Relaxed surfaces of SrBi2O4 (C2/m)

Miller indices refer to the conventional cell with roughly a = 7.0 Å, b = 12.1 Å, c = 10.1 Å, beta = 103.4°. A slab's termination, or an adsorbate's site, needn't be the most stable one. Unless it was free, the lattice is the bulk crystal's, which may come from another functional.

A (001) slab (12 Bi, 24 O and 6 Sr atoms), relaxed in r2SCAN:
42
Lattice="7.0579 0 0 -3.5183 6.1185 0 0 0 31.3669" pbc="T T F"
Bi 1.241 2.146 7.715
Bi 4.647 4.107 7.713
Bi 1.244 6.076 7.713
O 3.342 2.43 7.754
O 0.441 4.109 7.754
O 3.348 5.788 7.877
O 4.625 0.101 9.704
O 1.168 2.019 9.719
O -2.218 4.06 9.704
Sr 0.012 0.021 10.73
Sr 3.528 2.073 10.816
Sr 0.039 4.092 10.816
O 5.84 2.011 11.88
O 2.433 4.205 11.85
O -1.168 6.065 11.88
O 3.138 2.08 13.764
O 0.239 3.757 13.764
Bi 2.341 0.108 13.882
Bi -1.073 2.083 13.882
Bi 2.343 4.05 13.858
O 0.239 0.413 13.965
O 2.12 3.664 17.402
Bi 0.015 0.027 17.509
Bi 3.432 1.994 17.485
Bi 0.018 3.969 17.485
O 2.12 0.32 17.603
O -0.78 1.997 17.603
O 3.576 2.066 19.487
O 0.008 4.13 19.487
O 3.466 5.991 19.517
Sr 5.889 2.004 20.55
Sr 2.347 4.056 20.637
Sr -1.198 6.104 20.55
O 1.191 2.058 21.648
O 4.576 0.017 21.662
O -2.266 3.976 21.662
O 2.55 4.407 23.49
O 6.074 1.647 23.613
O -1.601 6.087 23.613
Bi 1.117 1.932 23.652
Bi 4.654 4.119 23.654
Bi 1.251 6.088 23.654
